Relaxed structures from a DFT study of these cases:
- a Ge dangling bond (backed by three Ge) with added F near the interface of Al2O3 on Ge(001)
- a Ge dangling bond (backed by three Ge) near the interface of Al2O3 on Ge(001)

They can include metastable forms and reference structures, such as a clean host or a free molecule. Learned potentials proposed many of the starting structures, and made any amorphous part.

A periodic cell (Al52FGe96H3O90), relaxed in r2SCAN:
242
Lattice="11.3521 0 0 0 11.3521 0 0.9681 0.4424 29.8057" pbc="T T T"
O 8.546 8.741 0.082
Ge 5.032 10.569 0.42
Ge 2.095 1.94 0.5
Ge 4.42 4.225 0.472
Ge 7.499 1.422 0.678
Ge 10.638 5.003 0.818
Ge 1.159 6.614 0.846
Ge 7.479 7.446 0.823
Ge 9.894 9.715 0.868
Ge 0.292 3.004 1.839
Ge 3.377 0.321 1.896
Ge 5.999 2.94 1.911
Ge 3.126 5.744 1.961
Ge 5.85 8.8 1.972
Ge 0.261 8.513 2.092
Ge 8.783 0.065 2.187
Ge 8.838 5.892 2.165
Ge 1.774 10.15 3.233
Ge 4.493 7.266 3.342
Ge 10.291 1.565 3.374
Ge 1.742 4.313 3.421
Ge 7.341 4.412 3.389
Ge 4.651 1.612 3.498
Ge 7.342 10.011 3.54
Ge 10.21 7.271 3.65
Ge 0.375 0.16 4.779
Ge 8.815 2.983 4.784
Ge 5.945 5.865 4.795
Ge 3.099 8.696 4.764
Ge 5.992 0.144 4.908
Ge 3.154 2.962 4.884
Ge 0.329 5.757 4.867
Ge 8.778 8.675 4.991
Ge 4.555 4.438 6.25
Ge 1.713 7.254 6.237
Ge 4.533 10.064 6.245
Ge 1.745 1.538 6.288
Ge 7.428 1.573 6.274
Ge 10.23 4.371 6.254
Ge 7.359 7.21 6.313
Ge 10.265 10.131 6.26
Ge 3.152 0.113 7.692
Ge 8.85 0.172 7.699
Ge 0.292 2.965 7.674
Ge 5.98 3.001 7.661
Ge 3.139 5.844 7.668
Ge 8.82 5.79 7.678
Ge 0.286 8.656 7.665
Ge 5.947 8.664 7.683
Ge 4.573 1.556 9.096
Ge 10.251 1.576 9.127
Ge 1.714 4.406 9.086
Ge 7.414 4.382 9.093
Ge 4.545 7.249 9.096
Ge 10.219 7.229 9.107
Ge 1.712 10.061 9.078
Ge 7.397 10.082 9.09
Ge 6.017 0.169 10.535
Ge 3.102 2.942 10.503
Ge 8.811 2.971 10.533
Ge 5.997 5.83 10.457
Ge 11.658 5.819 10.534
Ge 3.106 8.648 10.493
Ge 8.793 8.651 10.525
Ge 11.683 11.495 10.493
Ge 4.571 4.397 11.811
Ge 10.259 4.352 11.944
Ge 7.357 7.216 11.947
Ge 4.519 10.083 11.864
Ge 10.238 10.117 11.878
Ge 1.696 1.523 11.996
Ge 7.446 1.565 12.011
Ge 1.708 7.275 11.966
Ge 3.184 5.779 13.245
Ge 5.942 3.044 13.3
Ge 8.834 5.782 13.318
Ge 5.876 8.67 13.294
Ge 11.631 8.768 13.344
Ge 11.561 2.865 13.448
Ge 3.149 11.433 13.384
Ge 8.958 11.514 13.41
Ge 1.812 4.311 14.628
Ge 7.363 10.088 14.594
Ge 4.661 1.491 14.716
Ge 4.48 7.208 14.746
Ge 10.202 7.307 14.676
Ge 7.459 4.322 14.767
Ge 1.649 10.154 14.909
Ge 10.133 1.626 15.144
Ge 11.772 5.877 15.819
Ge 6.459 0.491 15.972
Ge 6.268 6.056 15.977
Ge 8.565 8.573 16.019
Ge 3.117 2.788 16.091
Ge 2.78 8.356 16.145
Ge 7.937 2.473 16.366
Ge 0.575 0.435 16.559
O 7.478 7.231 16.662
O 1.5 7.052 16.817
H 11.046 5.185 16.986
O 1.777 1.905 17.076
O 6.384 3.129 17.366
O 9.109 9.496 17.371
H 5.951 11.521 17.365
O 3.587 9.121 17.458
O 3.593 3.542 17.634
O 5.784 5.841 17.707
O 8.712 2.315 18.047
O 11.721 10.988 18.074
O 6.482 9.141 18.182
Al 5.256 4.216 18.386
Al 6.606 7.337 18.536
Al 1.847 3.136 18.562
Al 1 6.743 18.582
Al 4.789 9.164 18.678
O 1.697 5.075 18.798
Al 7.055 2.398 18.97
O 11.416 3.045 18.971
Al 8.357 9.357 18.979
O 5.783 1.261 19.207
O 1.28 8.312 19.183
O 10.758 6.191 19.322
O 8.147 7.562 19.379
Al 11.706 9.766 19.374
Al 9.873 2.202 19.527
O 5.065 7.665 19.565
O 6.614 3.94 19.72
O 4.372 4.761 19.818
O 10.07 9.148 19.824
O 4.461 10.38 19.917
Al 11.202 4.562 20.028
O 7.709 10.637 20.038
O 2.499 2.992 20.213
Al 6.026 11.278 20.211
O 8.113 1.869 20.335
Al 2.716 4.908 20.325
Al 9.793 7.42 20.32
O 10.267 0.676 20.542
O 9.771 3.72 20.675
O 1.364 10.681 20.686
Al 5.629 4.407 21.128
O 2.964 6.556 21.078
Al 3.101 10.459 21.08
O 1.066 4.948 21.274
Al 4.535 7.48 21.257
Al 8.548 11.642 21.341
Al 11.622 0.423 21.644
Al 8.409 3.098 21.599
O 5.661 6.106 21.689
O 11.175 7.363 21.711
O 8.783 6.953 21.807
Al 2.728 2.372 21.862
Al 1.404 6.596 21.921
O 3.455 0.635 22.009
O 3.518 8.972 21.993
O 6.271 11.507 21.985
O 4.571 3.281 22.054
O 6.25 8.493 22.104
O 0.971 1.876 22.312
O 7.263 4.187 22.336
Al 7.08 6.958 22.276
O 8.813 1.646 22.563
O 8.506 10.314 22.672
Al 10.046 7.08 23.048
Al 4.913 0.583 23.057
Al 6.766 9.847 23.109
O 11.272 10.868 23.146
O 2.578 3.233 23.487
O 1.725 6.685 23.584
Al 3.857 9.045 23.75
Al 4.299 3.442 23.805
O 7.402 6.418 23.946
O 5.115 10.357 23.86
Al 0.901 2.674 24.043
Al 9.763 10.225 23.971
Al 7.116 4.56 24.097
O 10.394 5.759 24.218
O 10.007 8.43 24.174
O 4.836 1.812 24.307
Al 8.871 1.808 24.273
O 10.301 2.871 24.398
O 4.446 7.579 24.38
O 5.309 4.753 24.519
Al 1.05 10.891 24.548
O 7.383 2.733 24.578
O 2.589 9.991 24.629
Al 12.141 5.897 24.722
O 7.144 9.096 24.835
O 1.318 1.211 25.047
O 9.03 11.547 24.995
O 0.886 4.215 25.185
Al 9.94 4.37 25.372
Al 4.905 6.321 25.434
Al 7.654 7.443 25.368
O 11.223 10.044 25.575
O 8.162 4.691 25.666
Al 10.731 8.228 25.94
Al 5.178 1.451 26.05
O 12.027 6.948 26.142
O 6.579 11.706 26.181
Al 7.311 3.22 26.336
Al 6.428 9.949 26.274
O 3.729 0.547 26.442
O 9.055 7.615 26.407
Al 3.246 10.115 26.354
O 6.348 6.863 26.466
O 2.784 3.067 26.643
Al 2.133 1.417 26.748
O 3.773 5.855 26.715
Al 8.397 11.656 26.737
O 5.657 2.964 26.817
O 8.495 2.118 26.951
Al 0.908 3.816 26.971
O 10.448 3.977 27.007
O 2.761 8.476 26.96
O 4.884 9.572 26.959
O 1.705 10.943 27.22
Al 2.139 6.8 27.284
O 7.924 9.937 27.328
Al 11.275 10.552 27.427
O 11.964 2.138 27.512
Al 3.482 4.316 27.599
O 9.996 11.723 27.569
O 10.726 8.889 27.652
Al 10.152 2.253 27.762
O 1.796 5.045 27.891
Al 8.999 8.637 27.941
Al 6.412 6.806 28.274
Al 3.901 8.593 28.418
O 6.265 5.168 28.866
O 8.009 7.451 28.906
H 5.548 10.532 28.873
O 2.658 1.327 28.978
O 2.563 7.311 28.98
Al 2.153 11.015 28.985
F 10.791 5.638 29.09
O 5.26 7.765 29.068
O 11.787 10.785 29.301
O 9.653 2.576 29.444
O 3.984 3.753 29.362
O 3.311 9.892 29.454
O 7.329 0.748 29.669

A periodic cell (Al52FGe96H3O90), relaxed in r2SCAN:
242
Lattice="11.3521 0 0 0 11.3521 0 0.9681 0.4424 29.8057" pbc="T T T"
Ge 10.959 4.96 0.069
O 8.501 8.659 0.063
Ge 5.051 10.534 0.416
Ge 2.077 1.828 0.51
Ge 4.358 4.199 0.487
Ge 7.478 1.419 0.697
Ge 1.189 6.665 0.827
Ge 7.513 7.282 0.836
Ge 9.835 9.658 0.856
Ge 0.229 3.029 1.631
Ge 3.362 0.237 1.897
Ge 6.021 2.982 1.915
Ge 9.007 5.632 1.936
Ge 5.882 8.729 1.911
Ge 3.094 5.743 1.983
Ge 0.191 8.476 2.111
Ge 8.745 11.378 2.177
Ge 1.735 10.116 3.222
Ge 10.261 1.595 3.277
Ge 1.642 4.29 3.341
Ge 4.486 7.273 3.327
Ge 4.605 1.62 3.446
Ge 7.372 4.476 3.355
Ge 7.294 9.979 3.521
Ge 10.099 7.155 3.557
Ge 0.337 0.176 4.72
Ge 8.777 2.978 4.737
Ge 3.061 8.675 4.749
Ge 3.087 2.959 4.822
Ge 0.272 5.746 4.822
Ge 5.926 5.862 4.774
Ge 5.951 0.147 4.869
Ge 8.752 8.632 4.934
Ge 7.402 1.562 6.237
Ge 10.199 4.348 6.224
Ge 4.508 4.431 6.2
Ge 1.672 7.227 6.203
Ge 4.499 10.06 6.215
Ge 10.227 10.117 6.197
Ge 1.71 1.532 6.253
Ge 7.332 7.204 6.295
Ge 5.941 2.993 7.617
Ge 3.104 5.831 7.641
Ge 0.254 8.653 7.622
Ge 8.82 0.153 7.66
Ge 0.263 2.955 7.652
Ge 8.793 5.777 7.652
Ge 5.92 8.663 7.66
Ge 3.119 11.46 7.664
Ge 4.542 1.552 9.07
Ge 10.217 1.561 9.098
Ge 1.684 4.398 9.069
Ge 7.377 4.374 9.064
Ge 4.512 7.245 9.068
Ge 10.191 7.225 9.079
Ge 1.678 10.054 9.051
Ge 7.368 10.078 9.071
Ge 5.968 5.828 10.435
Ge 5.989 0.169 10.517
Ge 3.076 2.938 10.487
Ge 8.779 2.964 10.507
Ge 11.63 5.819 10.516
Ge 3.078 8.645 10.473
Ge 8.768 8.646 10.506
Ge 11.653 11.489 10.475
Ge 4.546 4.396 11.798
Ge 10.228 4.349 11.925
Ge 7.332 7.212 11.932
Ge 4.494 10.08 11.851
Ge 10.213 10.111 11.867
Ge 1.669 1.52 11.982
Ge 7.419 1.565 11.997
Ge 1.683 7.274 11.953
Ge 3.161 5.779 13.237
Ge 5.922 3.05 13.292
Ge 8.809 5.781 13.309
Ge 5.857 8.671 13.286
Ge 11.611 8.768 13.34
Ge 11.536 2.868 13.438
Ge 3.126 11.435 13.376
Ge 8.933 11.512 13.399
Ge 1.787 4.316 14.626
Ge 7.341 10.091 14.596
Ge 4.638 1.498 14.708
Ge 4.464 7.206 14.74
Ge 10.178 7.308 14.672
Ge 7.44 4.324 14.769
Ge 1.632 10.155 14.911
Ge 10.115 1.62 15.137
Ge 11.753 5.886 15.824
Ge 6.436 0.5 15.969
Ge 6.254 6.064 15.985
Ge 8.552 8.582 16.027
Ge 3.098 2.797 16.092
Ge 2.772 8.36 16.146
Ge 7.935 2.47 16.369
Ge 0.56 0.436 16.568
O 7.456 7.246 16.679
O 1.484 7.061 16.825
H 11.031 5.194 16.995
O 1.763 1.91 17.085
O 6.381 3.138 17.386
O 9.107 9.488 17.388
H 5.92 11.517 17.357
O 3.59 9.112 17.464
O 3.581 3.546 17.64
O 5.775 5.848 17.719
O 8.708 2.316 18.06
O 11.709 11.003 18.095
O 6.483 9.158 18.214
Al 5.251 4.221 18.388
Al 6.607 7.346 18.545
Al 1.842 3.136 18.569
Al 0.995 6.759 18.59
Al 4.784 9.171 18.69
O 1.686 5.084 18.811
Al 7.055 2.406 18.98
O 11.412 3.05 18.989
Al 8.358 9.362 18.998
O 5.788 1.266 19.224
O 1.279 8.326 19.199
O 10.758 6.206 19.344
O 8.142 7.567 19.407
Al 11.702 9.779 19.392
Al 9.868 2.211 19.541
O 5.063 7.674 19.583
O 6.62 3.949 19.744
O 4.37 4.77 19.822
O 10.071 9.154 19.85
O 4.458 10.389 19.931
Al 11.202 4.572 20.035
O 7.722 10.643 20.066
O 2.493 2.997 20.226
Al 6.036 11.277 20.215
Al 2.711 4.915 20.328
Al 9.794 7.427 20.346
O 8.112 1.879 20.354
O 10.268 0.697 20.582
O 9.764 3.74 20.684
O 1.357 10.699 20.712
Al 5.622 4.427 21.13
O 2.961 6.561 21.091
Al 3.097 10.474 21.09
O 1.067 4.944 21.287
Al 4.525 7.488 21.269
Al 8.548 11.662 21.371
Al 8.398 3.123 21.603
Al 11.624 0.444 21.68
O 5.66 6.121 21.709
O 11.184 7.361 21.748
O 8.792 6.956 21.838
Al 2.706 2.391 21.883
Al 1.407 6.583 21.947
O 3.45 0.655 22.019
O 3.519 8.989 22.01
O 6.278 11.52 21.993
O 4.561 3.304 22.055
O 6.261 8.509 22.137
Al 7.085 6.972 22.291
O 0.973 1.894 22.369
O 7.254 4.191 22.375
O 8.802 1.684 22.59
O 8.515 10.346 22.719
Al 4.914 0.599 23.046
Al 10.054 7.081 23.084
Al 6.775 9.867 23.134
O 11.28 10.916 23.196
O 2.583 3.253 23.524
O 1.753 6.638 23.605
Al 4.303 3.469 23.792
Al 3.849 9.076 23.766
O 5.114 10.387 23.875
O 7.407 6.424 23.963
Al 9.783 10.248 24.021
Al 0.919 2.694 24.121
Al 7.114 4.587 24.127
O 10.014 8.441 24.199
O 4.85 1.837 24.302
Al 8.88 1.833 24.297
O 10.415 5.762 24.272
O 4.407 7.596 24.396
O 10.307 2.898 24.461
O 7.37 2.74 24.64
O 5.296 4.76 24.561
O 2.589 10.033 24.647
Al 1.057 10.954 24.608
Al 0.816 5.897 24.769
O 7.13 9.114 24.866
O 9.022 11.581 25.037
O 1.341 1.264 25.149
O 0.938 4.228 25.291
Al 9.958 4.393 25.447
Al 7.622 7.454 25.385
Al 4.814 6.333 25.459
O 11.208 10.072 25.589
O 8.158 4.706 25.715
Al 5.178 1.42 26.012
Al 10.721 8.224 25.961
O 12.056 6.972 26.164
O 6.585 11.736 26.223
Al 6.445 9.967 26.316
Al 7.329 3.238 26.367
O 9.031 7.605 26.418
Al 3.236 10.131 26.371
O 3.727 0.592 26.463
O 6.287 6.858 26.451
O 3.703 5.726 26.744
O 5.586 3.019 26.82
Al 8.407 11.672 26.79
Al 2.175 1.465 26.925
O 2.812 3.177 26.923
O 2.813 8.455 26.945
O 4.884 9.621 26.968
O 8.452 2.138 27.053
Al 0.983 3.843 27.088
O 10.463 3.98 27.073
O 1.709 10.918 27.238
Al 2.172 6.793 27.329
O 7.934 9.938 27.361
Al 11.264 10.554 27.438
Al 4.212 4.082 27.544
O 11.979 2.169 27.613
O 10.702 8.897 27.649
O 10.013 11.759 27.583
Al 10.162 2.275 27.818
Al 8.985 8.588 27.988
O 1.425 5.2 28.177
Al 6.361 6.789 28.249
Al 3.948 8.612 28.42
O 5.814 5.114 28.612
O 2.674 1.242 28.938
O 7.974 7.333 28.893
H 5.53 10.576 28.858
F 10.556 6.146 29.01
O 2.708 7.309 28.974
Al 2.128 10.942 29.013
O 5.335 7.84 29.077
O 11.76 10.745 29.307
O 4.067 3.57 29.423
O 9.654 2.591 29.49
O 3.315 9.86 29.483
O 7.295 0.78 29.65

A periodic cell (Al52FGe96H3O90), relaxed in HSE06:
242
Lattice="11.3521 0 0 0 11.3521 0 0.9681 0.4424 29.8057" pbc="T T T"
Ge 11.012 4.92 0.055
O 8.51 8.655 0.06
Ge 5.049 10.523 0.443
Ge 2.08 1.825 0.509
Ge 4.356 4.193 0.484
Ge 7.47 1.422 0.694
Ge 1.184 6.674 0.819
Ge 7.532 7.279 0.833
Ge 9.834 9.659 0.847
Ge 0.243 3.034 1.651
Ge 3.354 0.233 1.906
Ge 6.023 2.991 1.92
Ge 5.901 8.724 1.926
Ge 9.027 5.628 1.96
Ge 3.095 5.749 1.973
Ge 0.181 8.478 2.118
Ge 8.747 0.032 2.171
Ge 1.731 10.118 3.227
Ge 10.258 1.602 3.281
Ge 1.643 4.31 3.346
Ge 4.486 7.276 3.33
Ge 4.602 1.628 3.446
Ge 7.365 4.494 3.364
Ge 7.301 9.99 3.53
Ge 10.087 7.17 3.575
Ge 0.336 0.183 4.724
Ge 8.773 2.989 4.738
Ge 3.086 2.971 4.823
Ge 0.27 5.76 4.828
Ge 5.918 5.869 4.784
Ge 3.062 8.681 4.752
Ge 5.95 0.159 4.87
Ge 8.752 8.652 4.951
Ge 7.403 1.571 6.241
Ge 4.505 4.436 6.21
Ge 10.2 4.355 6.226
Ge 1.675 7.234 6.21
Ge 4.501 10.067 6.216
Ge 10.231 10.131 6.21
Ge 1.711 1.539 6.255
Ge 7.33 7.213 6.3
Ge 5.941 2.999 7.623
Ge 0.257 8.661 7.63
Ge 3.122 0.115 7.666
Ge 8.819 0.163 7.67
Ge 0.263 2.963 7.655
Ge 3.103 5.837 7.65
Ge 8.794 5.784 7.655
Ge 5.919 8.672 7.666
Ge 4.544 1.558 9.076
Ge 10.217 1.571 9.105
Ge 1.683 4.404 9.076
Ge 7.378 4.381 9.069
Ge 10.192 7.231 9.084
Ge 4.512 7.252 9.075
Ge 1.682 10.061 9.056
Ge 7.37 10.085 9.079
Ge 5.97 5.835 10.441
Ge 5.991 0.175 10.525
Ge 3.076 2.943 10.493
Ge 8.779 2.972 10.514
Ge 11.63 5.825 10.524
Ge 3.078 8.651 10.481
Ge 8.769 8.65 10.513
Ge 11.656 11.497 10.477
Ge 4.548 4.402 11.802
Ge 10.23 4.354 11.933
Ge 7.334 7.215 11.941
Ge 4.496 10.085 11.857
Ge 10.217 10.117 11.868
Ge 1.67 1.525 11.988
Ge 7.421 1.57 12.006
Ge 1.681 7.279 11.963
Ge 3.16 5.781 13.242
Ge 5.922 3.057 13.297
Ge 8.811 5.783 13.318
Ge 5.856 8.672 13.292
Ge 11.611 8.777 13.348
Ge 11.534 2.869 13.444
Ge 3.127 11.44 13.379
Ge 8.939 11.517 13.401
Ge 1.782 4.32 14.632
Ge 7.344 10.098 14.594
Ge 4.634 1.509 14.71
Ge 4.465 7.206 14.745
Ge 10.173 7.318 14.679
Ge 7.439 4.328 14.779
Ge 1.642 10.158 14.917
Ge 10.118 1.617 15.143
Ge 11.757 5.903 15.831
Ge 6.439 0.512 15.962
Ge 6.253 6.067 15.999
Ge 8.542 8.586 16.035
Ge 3.089 2.798 16.101
Ge 2.779 8.36 16.155
Ge 7.939 2.476 16.372
Ge 0.568 0.435 16.568
O 7.443 7.26 16.68
O 1.497 7.068 16.823
H 11.039 5.225 17.014
O 1.758 1.91 17.084
H 5.929 11.509 17.346
O 6.379 3.141 17.392
O 9.097 9.486 17.393
O 3.603 9.104 17.467
O 3.574 3.541 17.644
O 5.786 5.846 17.729
O 8.709 2.328 18.054
O 11.711 10.993 18.086
O 6.485 9.16 18.232
Al 5.255 4.217 18.395
Al 1.841 3.139 18.572
Al 0.991 6.755 18.588
Al 6.609 7.351 18.552
Al 4.787 9.17 18.697
O 1.686 5.085 18.808
Al 7.054 2.396 18.974
O 11.412 3.053 18.99
Al 8.364 9.356 19.005
O 5.808 1.239 19.21
O 1.269 8.321 19.191
O 10.757 6.202 19.342
O 8.146 7.564 19.409
Al 11.703 9.776 19.385
Al 9.866 2.216 19.543
O 5.066 7.673 19.587
O 6.61 3.928 19.755
O 4.369 4.77 19.824
O 10.075 9.148 19.849
O 4.461 10.386 19.936
Al 11.201 4.571 20.031
O 7.734 10.636 20.077
O 2.491 3 20.228
Al 6.048 11.263 20.215
O 8.12 1.872 20.342
Al 2.709 4.915 20.324
Al 9.797 7.424 20.347
O 10.276 0.704 20.587
O 9.758 3.74 20.675
O 1.362 10.692 20.71
Al 5.617 4.427 21.133
O 2.956 6.559 21.09
Al 3.101 10.47 21.092
O 1.066 4.942 21.278
Al 4.521 7.484 21.268
Al 8.559 11.663 21.368
Al 8.386 3.124 21.587
Al 11.633 0.438 21.68
O 5.659 6.122 21.708
O 11.176 7.35 21.745
O 8.789 6.959 21.84
Al 2.711 2.389 21.882
Al 1.4 6.576 21.94
O 3.453 0.653 22.014
O 3.523 8.986 22.011
O 6.273 11.507 21.992
O 4.56 3.303 22.054
O 6.263 8.505 22.143
Al 7.083 6.97 22.293
O 0.984 1.885 22.369
O 7.253 4.197 22.369
O 8.789 1.691 22.579
O 8.517 10.351 22.72
Al 4.913 0.59 23.042
Al 10.052 7.079 23.083
Al 6.776 9.868 23.128
O 11.289 10.912 23.196
O 2.589 3.244 23.521
O 1.733 6.635 23.597
Al 4.306 3.461 23.788
Al 3.857 9.072 23.767
O 5.117 10.383 23.874
O 7.402 6.423 23.964
Al 9.789 10.248 24.015
Al 0.926 2.686 24.115
Al 7.112 4.586 24.12
O 10.016 8.44 24.195
O 4.85 1.829 24.296
Al 8.88 1.834 24.283
O 10.41 5.762 24.273
O 10.309 2.894 24.442
O 4.401 7.588 24.398
O 7.368 2.738 24.622
O 5.295 4.755 24.556
O 2.595 10.033 24.646
Al 1.061 10.95 24.611
Al 0.806 5.896 24.766
O 7.126 9.115 24.863
O 9.028 11.583 25.022
O 1.342 1.261 25.146
O 0.938 4.225 25.276
Al 9.955 4.38 25.429
Al 7.615 7.457 25.382
Al 4.818 6.329 25.456
O 11.208 10.068 25.583
O 8.158 4.694 25.7
Al 5.175 1.418 26.006
Al 10.713 8.221 25.953
O 6.586 0.388 26.21
O 12.057 6.974 26.159
Al 7.327 3.228 26.346
Al 6.442 9.974 26.306
O 6.287 6.854 26.449
O 9.022 7.61 26.412
Al 3.241 10.134 26.368
O 3.724 0.596 26.465
O 3.709 5.72 26.741
O 5.586 3.017 26.811
Al 8.412 11.672 26.766
Al 2.171 1.464 26.922
O 2.81 3.175 26.922
O 2.826 8.453 26.933
O 8.456 2.133 27.027
O 10.465 3.968 27.05
O 4.886 9.632 26.965
Al 0.981 3.838 27.069
O 1.705 10.917 27.229
Al 2.181 6.796 27.317
O 7.932 9.948 27.349
Al 11.26 10.551 27.429
Al 4.212 4.076 27.538
O 11.977 2.171 27.603
O 10.689 8.895 27.638
O 10.014 11.758 27.565
Al 10.159 2.272 27.804
Al 8.972 8.597 27.977
O 1.428 5.198 28.159
Al 6.357 6.788 28.247
Al 3.944 8.615 28.412
O 5.815 5.116 28.621
O 2.652 1.244 28.946
O 7.968 7.347 28.894
H 5.536 10.545 28.887
O 2.686 7.323 28.964
Al 2.122 10.941 29.002
F 10.517 5.964 29.072
O 5.322 7.832 29.066
O 11.757 10.732 29.294
O 4.07 3.563 29.423
O 9.632 2.578 29.468
O 3.309 9.864 29.47
O 7.269 0.786 29.687
